Relaxed structures from a DFT study of interstitial O near the interface of amorphous HfO2 on amorphous In3GaZn2O8

They can include metastable forms and reference structures, such as a clean host or a free molecule. Learned potentials proposed many of the starting structures, and made any amorphous part.

A periodic cell (Ga20Hf80In60O321Zn40, charge -1, net moment 1 μB), relaxed in HSE06:
521
Lattice="11 11 0 -11 11 0 0 0 26.6804" pbc="T T T"
O 4.345 5.78 0.325
In 1.719 9.242 0.265
O 4.336 16.784 0.323
In 1.717 20.245 0.261
O -5.961 11.033 0.531
O 5.042 11.035 0.532
O -7.524 8.29 0.715
O 3.479 8.289 0.717
Ga 0.832 4.077 0.751
Ga 0.837 15.079 0.754
O -0.493 5.395 0.919
O -0.488 16.397 0.918
In -1.358 1.824 0.956
In -1.361 12.829 0.958
O 0.407 7.786 1.118
Zn -5.933 12.89 1.11
Zn 5.066 12.893 1.105
O 0.409 18.788 1.114
O -3.968 5.314 1.429
Zn -4.097 7.404 1.422
Zn 6.905 7.399 1.418
O -3.967 16.314 1.431
O -3.573 9.671 1.468
O 7.43 9.674 1.464
O -2.143 7.359 1.568
O -2.142 18.359 1.564
In -1.39 9.402 1.794
In -1.391 20.401 1.792
O 0.602 2.59 1.911
O 0.7 10.215 1.898
In -9.097 11.944 1.928
In 1.902 11.943 1.934
O 0.605 13.593 1.915
O 0.696 21.217 1.894
O 1.94 5.069 1.961
In -6.153 9.525 1.957
In 4.852 9.524 1.956
O 1.941 16.068 1.97
In 3.661 6.53 2.101
In 3.66 17.53 2.103
Zn -3.785 11.42 2.29
Zn 7.216 11.419 2.294
In -2.104 5.277 2.356
Ga 0.732 6.462 2.4
O -7.441 13.156 2.434
O 3.559 13.158 2.433
Zn -5.058 15.138 2.449
Zn 5.94 15.138 2.444
In -2.101 16.277 2.353
Ga 0.733 17.465 2.398
O -1.766 11.414 2.484
O 9.233 11.415 2.485
O -4.552 13.293 2.515
O 6.444 13.291 2.516
O -1.828 3.215 2.772
O -5.625 7.633 2.755
O 5.379 7.632 2.753
O -1.827 14.214 2.771
O -7.894 10.412 2.922
O 3.111 10.412 2.924
Zn 3.022 3.823 3.267
O 2.117 7.363 3.261
Zn 3.026 14.823 3.278
O 2.117 18.368 3.259
O 4.603 5.043 3.439
O 4.605 16.044 3.441
O -5.238 10.717 3.54
O 5.769 10.71 3.543
O -0.51 5.987 3.656
In 1.524 9.254 3.694
O -0.507 16.986 3.654
In 1.519 20.257 3.693
Zn 4.213 11.849 3.842
O -0.751 9.106 3.885
Zn -6.801 11.846 3.853
O -0.756 20.105 3.882
In -0.001 3.35 4.005
Zn -3.233 13.44 3.981
Zn 7.765 13.448 3.978
In 0.005 14.355 3.999
O -3.11 5.634 4.242
O -3.107 16.635 4.239
O 0.646 1.285 4.315
O 0.65 12.284 4.307
In -1.073 11.123 4.53
In 9.927 11.121 4.531
O 1.843 4.002 4.747
In -5.245 6.59 4.664
In 5.757 6.592 4.657
In -1.78 7.398 4.671
In -1.776 18.394 4.674
O 1.85 14.994 4.764
O -3.737 8.11 4.85
O 7.267 8.11 4.858
O 7.996 11.688 4.95
O -3.002 11.685 4.952
In -4.391 9.946 5.314
In 6.621 9.947 5.324
O -7.551 12.316 5.508
O 3.464 12.322 5.498
O -1.203 3.684 5.639
O -1.195 14.698 5.629
O 3.819 6.913 5.666
O -9.183 9.292 5.739
O 1.83 9.282 5.741
O -3.934 14.096 5.693
O 7.061 14.105 5.689
O 3.816 17.914 5.668
Ga -2.915 4.664 5.858
Ga -2.917 15.659 5.853
In 2.59 5.267 6.21
In 1.522 12.123 6.247
In 2.598 16.268 6.225
O -6.288 9.712 6.307
O 4.724 9.714 6.311
In -9.492 12.111 6.261
O -4.69 16.524 6.34
O -4.688 5.53 6.355
Ga -7.674 8.472 6.515
Ga 3.341 8.47 6.516
O -0.351 11.014 6.527
O 10.628 11.017 6.535
O -1.118 7.917 6.551
O -1.116 18.912 6.554
Ga -6.765 11.403 6.923
Ga 4.25 11.411 6.908
Zn -5.505 14.591 6.865
Zn 5.505 14.606 6.891
Zn 0.306 9.152 6.978
In -3.405 12.414 6.984
In 7.611 12.431 6.965
Zn 0.301 20.157 6.992
O -3.583 10.346 7.188
O 7.414 10.367 7.208
O -5.462 12.574 7.402
O 5.552 12.581 7.4
O 3.825 4.267 7.477
O -2.188 5.309 7.452
O 1.007 5.512 7.469
O 3.829 15.273 7.504
O -2.197 16.3 7.453
O 1.016 16.521 7.48
In -0.418 14.974 7.647
In -0.435 3.967 7.667
O 0.837 2.246 7.92
Ga -1.867 7.043 7.946
O -8.295 11.274 7.904
O 2.723 11.282 7.894
O 0.854 13.253 7.903
Ga -1.863 18.033 7.947
O -1.914 13.31 8.046
O -1.927 2.309 8.069
Zn -4.648 6.061 8.181
Zn -4.651 17.063 8.159
O 2.794 19.106 8.242
O 2.832 8.104 8.254
In -0.697 11.559 8.556
In 10.292 11.57 8.576
O -3.474 7.555 8.74
O 7.523 7.551 8.727
O -4.68 15.081 8.778
O 6.329 15.089 8.809
O 0.488 9.74 8.863
O 0.465 20.76 8.872
Zn 1.458 6.711 8.968
Zn 1.461 17.713 9
In 7.022 9.643 9.09
In -3.991 9.672 9.082
O -0.599 7.014 9.286
O -0.607 18.019 9.294
Zn -5.597 12.309 9.448
Zn 5.418 12.324 9.422
Zn -8.889 12.93 9.371
Zn 2.131 12.946 9.353
In 4.296 4.463 9.527
In -8.381 9.782 9.531
In 2.617 9.8 9.512
O -6.028 10.375 9.553
O 5.005 10.392 9.565
O -3.711 12.189 9.631
In 4.295 15.473 9.558
In -2.986 3.364 9.75
O -1.956 10.019 9.705
O 9.023 10.038 9.736
O 7.286 12.263 9.719
In -2.973 14.391 9.679
O -0.975 4.234 9.791
O -5.738 6.418 9.839
O 5.252 6.413 9.81
O -0.949 15.251 9.757
O -7.03 13.464 9.883
O 3.989 13.463 9.891
O 2.647 5.631 10.226
Ga -0.495 8.79 10.262
O 2.649 16.651 10.271
Ga -0.509 19.793 10.267
O -0.59 1.194 10.525
O -0.56 12.173 10.495
O 1.344 7.982 10.707
O -8.698 11.446 10.739
O 2.316 11.459 10.721
O 1.303 19.027 10.718
Ga -1.21 5.905 10.782
Ga -1.226 16.9 10.788
In 6.975 7.027 11.01
In -3.995 7.067 10.997
In 3.731 7.206 11.056
O -4.375 9.08 11.134
O 6.614 9.053 11.145
O -3.006 16.252 11.137
In 3.769 18.174 11.147
O 1.63 2.958 11.184
O -3.001 5.272 11.163
In -2.494 11.568 11.198
In 8.508 11.58 11.247
O 1.662 13.975 11.162
O -1.831 7.663 11.333
O -1.859 18.661 11.33
O -7.448 9.139 11.538
O 3.545 9.162 11.53
Ga 5.146 10.128 11.535
In -0.378 14.033 11.514
In -0.405 3.024 11.587
Ga -5.856 10.133 11.554
O -2.475 13.701 11.616
O -2.5 2.707 11.769
Zn 0.764 11.375 11.841
Zn -10.247 11.382 11.855
In -7.439 12.926 11.93
In 3.546 12.921 11.929
O 4.014 4.075 12.137
In 2.009 4.783 12.093
O -0.156 9.664 12.066
O -5.583 11.904 12.137
O 4.039 15.068 12.129
In 2.024 15.77 12.148
O -0.21 20.687 12.093
O -0.141 5.227 12.17
O 5.413 11.884 12.211
O -0.135 16.222 12.158
O -5.595 6.761 12.549
O 5.322 6.819 12.514
In 1.339 8.305 12.785
In 1.316 19.32 12.792
Zn -2.96 4.22 12.904
Zn -3.022 15.048 12.939
O -2.872 10.663 12.987
O 8.034 10.691 13.011
In -1.849 8.799 13.107
O -0.182 12.549 13.106
In -1.884 19.79 13.088
O -0.178 1.52 13.163
O 2.583 6.573 13.189
O 2.609 17.601 13.175
Ga 4.849 5.2 13.292
Ga 4.974 16.112 13.278
O 2.58 11.995 13.545
O -5.769 9.908 13.625
O -8.389 12.01 13.563
O 5.18 9.876 13.673
O -3.27 13.123 13.836
O 6.387 15.098 13.801
O -4.651 15.386 13.83
O -0.292 7.49 13.867
O -0.304 18.481 13.856
O 1.224 3.936 13.954
Zn -5.111 8.106 13.957
Zn 5.848 8.07 13.963
O 1.196 14.919 13.968
O -3.266 7.71 14.064
O 7.706 7.776 14.108
Hf 6.359 11.418 14.202
Hf -4.558 11.484 14.247
Zn -7.583 10.385 14.332
Zn 3.352 10.382 14.339
O -1.808 4.597 14.418
Hf -0.031 5.579 14.38
Zn -1.566 12.084 14.427
O -1.853 15.664 14.421
Hf -0.045 16.557 14.37
Hf 1.199 2.039 14.688
O -8.757 8.787 14.654
O 2.219 8.774 14.673
Zn 9.796 11.752 14.706
Hf 1.118 12.943 14.723
O 4.326 16.318 15.018
O 4.253 5.313 15.067
O 5.205 12.926 15.091
O -5.837 12.958 15.087
Hf 3.14 18.013 15.344
Hf 3.119 7.014 15.391
O -10.507 10.967 15.399
O 0.558 11.023 15.438
O 8.08 11.462 15.375
O -2.882 11.161 15.492
Zn -2.736 17.675 15.524
Zn -2.723 6.725 15.565
O -0.648 13.462 15.623
O -0.553 2.458 15.67
O -6.098 8.014 15.65
O 4.897 7.984 15.671
Hf -5.19 14.893 15.728
O 1.464 5.924 15.839
Hf 5.819 14.899 15.77
O 1.484 16.939 15.814
O -5.162 10.816 16.209
O 5.887 10.775 16.193
O -8.541 13.406 16.239
O 2.441 13.366 16.228
O -1.007 5.953 16.26
O -7.881 10.746 16.289
O 3.154 10.701 16.309
O -3.524 13.731 16.333
O -0.998 16.956 16.274
Hf -1.754 3.872 16.438
O -4.042 5.444 16.387
O 7.479 13.807 16.389
Hf -1.798 14.889 16.435
O -3.994 16.385 16.413
Hf -9.613 9.752 16.665
Hf 1.362 9.776 16.676
Hf 4.345 12.216 16.845
Hf -6.647 12.238 16.851
O -3.356 7.937 17.07
O 7.638 7.919 17.062
Hf 5.819 8.932 17.199
Hf -5.181 8.956 17.188
O 2.514 7.816 17.306
Hf -3.189 11.866 17.323
Hf 7.779 11.913 17.306
O 4.659 14.392 17.338
O 2.509 18.847 17.27
O -0.192 8.291 17.388
O -6.303 14.411 17.355
O -0.192 19.298 17.378
O 0.128 4.123 17.613
O 0.129 15.097 17.583
Hf 0.636 17.414 17.628
Hf 0.636 6.417 17.657
O -1.491 10.671 17.726
O 9.467 10.686 17.661
Hf 2.008 3.325 17.921
Hf 2.012 14.313 17.902
O -1.759 2.078 18.247
O -2.374 4.656 18.227
O -2.376 15.631 18.246
Hf -3.925 6.032 18.346
O -5.047 12.274 18.348
O 5.946 12.273 18.328
O -1.75 13.065 18.265
Hf -1.954 19.804 18.326
O -5.688 7.405 18.413
O 5.314 7.384 18.427
Hf -1.946 8.803 18.35
Hf -3.921 17.02 18.358
O -6.498 9.901 18.529
O 4.507 9.885 18.539
O -3.77 10.024 18.52
O 7.226 10.019 18.521
O -9.709 10.683 18.473
O 1.305 10.68 18.5
O 2.176 5.19 18.723
O -7.635 12.913 18.689
O 3.365 12.891 18.681
O 2.177 16.186 18.699
O 0.893 2.138 19.129
O 0.901 13.141 19.136
Hf -0.517 0.567 19.224
Hf -0.504 11.569 19.256
O 5.966 15.819 19.321
Hf -0.958 3.68 19.437
Hf 3.612 8.141 19.373
Hf -7.378 8.155 19.374
Hf -5.748 14.005 19.446
Hf 5.242 13.999 19.443
Hf -0.942 14.668 19.431
O -5.011 15.825 19.373
O -0.318 5.887 19.519
O -2.659 7.188 19.506
O -0.309 16.878 19.502
O -2.643 18.187 19.495
O 1.503 7.725 19.766
O 1.511 18.732 19.754
O -0.979 9.468 20.028
Hf -5.101 10.711 20.027
Hf 5.902 10.691 20.031
O -0.979 20.491 19.988
Hf -8.503 11.687 20.084
Hf 2.509 11.675 20.091
O -4.175 13.446 20.534
O 6.827 13.462 20.518
Hf 1.529 5.788 20.644
Hf 1.536 16.789 20.622
O 3.635 17.566 20.644
O -1.169 1.945 20.705
O -2.28 4.508 20.745
O 3.628 6.568 20.658
O -8.28 9.725 20.739
O 2.731 9.711 20.746
O -6.487 12.039 20.731
O 4.526 12.036 20.728
O -1.157 12.947 20.727
O -2.261 15.495 20.752
O -5.925 9.039 20.907
O 5.09 9.033 20.922
O 0.487 3.997 21.036
O -10.362 11.194 20.999
O 0.654 11.189 21.021
O 0.503 15 21.034
Hf -1.696 6.352 21.141
Hf -1.689 17.343 21.133
Hf 0.715 9.079 21.201
O -6.704 14.69 21.154
O 4.303 14.692 21.151
Hf 0.712 20.083 21.183
O -3.672 10.641 21.381
O 7.336 10.648 21.381
O -8.698 12.928 21.719
O 2.315 12.929 21.72
O 0.11 6.983 21.898
O 0.112 17.987 21.879
Hf -3.509 14.497 22.006
Hf 7.486 14.5 22.005
Hf 0.32 2.152 22.073
O -2.95 7.617 22.107
Hf 0.338 13.162 22.08
O -2.947 18.611 22.099
Hf 4.397 5.493 22.221
Hf 4.394 16.499 22.218
O -4.589 5.221 22.39
O -4.586 16.217 22.396
O 2.264 5.641 22.541
O 2.265 16.646 22.527
Hf -7.092 9.149 22.588
Hf 3.913 9.144 22.593
Hf -2.779 9.532 22.664
Hf 8.218 9.526 22.659
Hf -6.843 13.153 22.651
Hf 4.161 13.153 22.653
O 1.973 8.564 22.83
O -0.766 9.408 22.812
O 1.968 19.569 22.818
O -0.769 20.408 22.796
O -2.145 5.367 23.086
O -6.788 11.041 23.123
O 4.211 11.041 23.124
O -2.139 16.368 23.087
O -2.104 2.622 23.282
O -6.202 7.38 23.271
O 4.797 7.374 23.278
O -4.806 13.367 23.273
O 6.198 13.366 23.267
O -2.11 13.626 23.296
O 4.041 4.056 23.638
O 4.041 15.057 23.633
O 0.602 0.684 23.72
O 0.607 11.687 23.73
O 0.425 3.253 23.816
Hf -3.732 6.595 23.802
Hf 1.354 6.872 23.824
O 0.427 14.257 23.822
Hf -3.727 17.59 23.8
Hf 1.354 17.873 23.812
O 8.621 10.915 24.248
O -3.712 8.655 24.265
O 7.289 8.65 24.262
O -2.379 10.92 24.254
Hf -1.278 4.218 24.55
O -7.789 12.831 24.561
O 3.217 12.835 24.565
Hf -1.281 15.221 24.557
Hf -0.481 10.259 24.694
Hf -3.462 12.712 24.682
Hf 7.544 12.707 24.675
Hf -0.481 21.255 24.684
O -7.25 9.212 24.848
O -0.062 5.917 24.912
O 3.756 9.211 24.851
O -4.859 11.199 24.947
O 6.143 11.2 24.945
O -0.059 16.92 24.907
O -5.239 5.812 25.003
O 5.768 5.812 25.005
O 2.815 17.315 25.038
O 2.814 6.313 25.05
O 0.595 8.515 25.245
O 0.596 19.515 25.237
Hf 1.173 1.909 25.256
Hf -6.867 11.126 25.264
Hf 4.133 11.126 25.265
Hf 1.174 12.91 25.264
O -2.959 3.514 25.485
O -2.583 6.261 25.487
O -2.956 14.512 25.502
O -2.576 17.254 25.486
Hf 3.853 4.345 25.602
Hf -6.508 7.403 25.586
Hf 4.498 7.4 25.585
Hf 3.855 15.347 25.599
Hf -3.695 9.899 26.074
Hf 7.307 9.898 26.071
O -0.149 0.58 26.189
O -0.403 3.129 26.209
O -1.693 9.159 26.22
O -0.149 11.584 26.2
O -0.4 14.131 26.213
O -1.692 20.157 26.215
O 2.164 3.519 26.277
Zn -4.234 4.698 26.305
O 2.168 14.523 26.279
Zn -4.239 15.694 26.31
Hf -0.969 7.117 26.364
O -5.731 14.195 26.404
O 5.271 14.201 26.407
Hf -0.965 18.117 26.36
O -8.62 11.299 26.504
O 2.381 11.299 26.506
O -4.952 8.312 26.552
O 6.05 8.313 26.553
O -3.045 11.968 26.637
O 7.96 11.97 26.629
